Relaxed structures: Hf3GaC

One point defect at a time was put into Hf3GaC: C vacancy; Hf-on-Ga antisite; Hf interstitial. The perfect cell has 30 atoms. Its lattice was held, and the atoms relaxed.

Hf3GaC (Cmcm), relaxed in r2SCAN+D3(BJ)-ATM:
{"group": "Cmcm", "cell": {"a": 3.355, "b": 11.313, "c": 8.862}, "sites": [["C", "4a", 0, 0, 0], ["Ga", "4c", 0, 0.2522, 0.75], ["Hf", "4c", 0, 0.048, 0.25], ["Hf", "8f", 0, 0.3709, 0.0462]]}

A neutral C vacancy in Hf3GaC (Cmcm), 30-atom cell, relaxed in r2SCAN:
{"group": "C2/m", "cell": {"a": 11.348, "b": 10.089, "c": 8.883, "beta": 90.0}, "sites": [["C", "2c", 0, 0, 0.5], ["C", "4g", 0, 0.3363, 0], ["C", "4h", 0, 0.3338, 0.5], ["Ga", "4i", 0.2488, 0.5, 0.2479], ["Ga", "8j", 0.2497, 0.1664, 0.2507], ["Hf", "4i", 0.0495, 0, 0.2534], ["Hf", "4i", 0.1291, 0.5, 0.5441], ["Hf", "4i", 0.1307, 0.5, 0.9565], ["Hf", "8j", 0.0479, 0.3302, 0.2496], ["Hf", "8j", 0.13, 0.1661, 0.5452], ["Hf", "8j", 0.1301, 0.1715, 0.9565]]}

A neutral C vacancy in Hf3GaC (Cmcm), 30-atom cell, relaxed in PBEsol:
{"group": "C2/m", "cell": {"a": 11.257, "b": 10.016, "c": 8.841, "beta": 90.0}, "sites": [["C", "2c", 0, 0, 0.5], ["C", "4g", 0, 0.3361, 0], ["C", "4h", 0, 0.3334, 0.5], ["Ga", "4i", 0.2489, 0.5, 0.248], ["Ga", "8j", 0.2498, 0.1662, 0.2504], ["Hf", "4i", 0.0484, 0, 0.2533], ["Hf", "4i", 0.1292, 0.5, 0.5439], ["Hf", "4i", 0.1309, 0.5, 0.9571], ["Hf", "8j", 0.0474, 0.3305, 0.2497], ["Hf", "8j", 0.1301, 0.1713, 0.9571], ["Hf", "8j", 0.1302, 0.1662, 0.5451]]}

A neutral Hf-on-Ga antisite in Hf3GaC (Cmcm), 30-atom cell, relaxed in r2SCAN:
{"group": "Amm2", "cell": {"a": 8.883, "b": 10.089, "c": 11.348}, "sites": [["C", "4c", 0.2491, 0, 0.3257], ["C", "8f", 0.2478, 0.1657, 0.8371], ["Ga", "2a", 0, 0, 0.0857], ["Ga", "4d", 0, 0.1617, 0.5771], ["Ga", "4e", 0.5, 0.1796, 0.0852], ["Hf", "2a", 0, 0, 0.3701], ["Hf", "2b", 0.5, 0, 0.2785], ["Hf", "2b", 0.5, 0, 0.5887], ["Hf", "4c", 0.1996, 0, 0.7079], ["Hf", "4c", 0.2984, 0, 0.9675], ["Hf", "4d", 0, 0.1671, 0.885], ["Hf", "4e", 0.5, 0.1667, 0.7944], ["Hf", "8f", 0.2056, 0.1725, 0.2014], ["Hf", "8f", 0.2915, 0.1645, 0.4592]]}

A neutral Hf-on-Ga antisite in Hf3GaC (Cmcm), 30-atom cell, relaxed in PBEsol:
{"group": "Amm2", "cell": {"a": 8.841, "b": 10.016, "c": 11.257}, "sites": [["C", "4c", 0.2492, 0, 0.3261], ["C", "8f", 0.2481, 0.1657, 0.8368], ["Ga", "2a", 0, 0, 0.0854], ["Ga", "4d", 0, 0.1623, 0.5771], ["Ga", "4e", 0.5, 0.1787, 0.0852], ["Hf", "2a", 0, 0, 0.3706], ["Hf", "2b", 0.5, 0, 0.2792], ["Hf", "2b", 0.5, 0, 0.5893], ["Hf", "4c", 0.1997, 0, 0.7076], ["Hf", "4c", 0.2984, 0, 0.9674], ["Hf", "4d", 0, 0.1668, 0.8841], ["Hf", "4e", 0.5, 0.1679, 0.7943], ["Hf", "8f", 0.2054, 0.1721, 0.2015], ["Hf", "8f", 0.2919, 0.1646, 0.4597]]}

A neutral Hf interstitial in Hf3GaC (Cmcm), 30-atom cell, relaxed in r2SCAN:
{"group": "Amm2", "cell": {"a": 8.883, "b": 10.089, "c": 11.348}, "sites": [["C", "4c", 0.2516, 0, 0.6701], ["C", "8f", 0.2533, 0.1688, 0.176], ["Ga", "2a", 0, 0, 0.417], ["Ga", "2b", 0.5, 0, 0.9092], ["Ga", "4d", 0, 0.245, 0.9034], ["Ga", "4e", 0.5, 0.1727, 0.4233], ["Hf", "2a", 0, 0, 0.6925], ["Hf", "2a", 0, 0, 0.9375], ["Hf", "2b", 0.5, 0, 0.6277], ["Hf", "4c", 0.2528, 0, 0.0514], ["Hf", "4c", 0.2955, 0, 0.3079], ["Hf", "4d", 0, 0.1532, 0.1887], ["Hf", "4e", 0.5, 0.1758, 0.137], ["Hf", "8f", 0.2181, 0.1662, 0.5431], ["Hf", "8f", 0.2849, 0.1632, 0.8034]]}

A neutral Hf interstitial in Hf3GaC (Cmcm), 30-atom cell, relaxed in PBEsol:
{"group": "Amm2", "cell": {"a": 8.841, "b": 10.016, "c": 11.257}, "sites": [["C", "4c", 0.2519, 0, 0.6704], ["C", "8f", 0.2531, 0.1688, 0.1763], ["Ga", "2a", 0, 0, 0.4172], ["Ga", "2b", 0.5, 0, 0.9082], ["Ga", "4d", 0, 0.2456, 0.9025], ["Ga", "4e", 0.5, 0.1725, 0.4232], ["Hf", "2a", 0, 0, 0.6931], ["Hf", "2a", 0, 0, 0.9375], ["Hf", "2b", 0.5, 0, 0.628], ["Hf", "4c", 0.2535, 0, 0.0509], ["Hf", "4c", 0.2951, 0, 0.308], ["Hf", "4d", 0, 0.1524, 0.1875], ["Hf", "4e", 0.5, 0.1759, 0.1374], ["Hf", "8f", 0.2179, 0.1662, 0.5433], ["Hf", "8f", 0.2849, 0.1634, 0.8038]]}

A neutral Hf interstitial in Hf3GaC (Cmcm), 30-atom cell, relaxed in r2SCAN+D3(BJ)-ATM:
{"group": "Amm2", "cell": {"a": 8.862, "b": 10.065, "c": 11.313}, "sites": [["C", "4c", 0.2517, 0, 0.6703], ["C", "8f", 0.2532, 0.1688, 0.1761], ["Ga", "2a", 0, 0, 0.4171], ["Ga", "2b", 0.5, 0, 0.9093], ["Ga", "4d", 0, 0.2449, 0.9034], ["Ga", "4e", 0.5, 0.1727, 0.4232], ["Hf", "2a", 0, 0, 0.6929], ["Hf", "2a", 0, 0, 0.9376], ["Hf", "2b", 0.5, 0, 0.6274], ["Hf", "4c", 0.2526, 0, 0.0511], ["Hf", "4c", 0.2957, 0, 0.308], ["Hf", "4d", 0, 0.1532, 0.1888], ["Hf", "4e", 0.5, 0.1756, 0.1366], ["Hf", "8f", 0.2179, 0.1661, 0.5429], ["Hf", "8f", 0.2852, 0.1632, 0.8036]]}
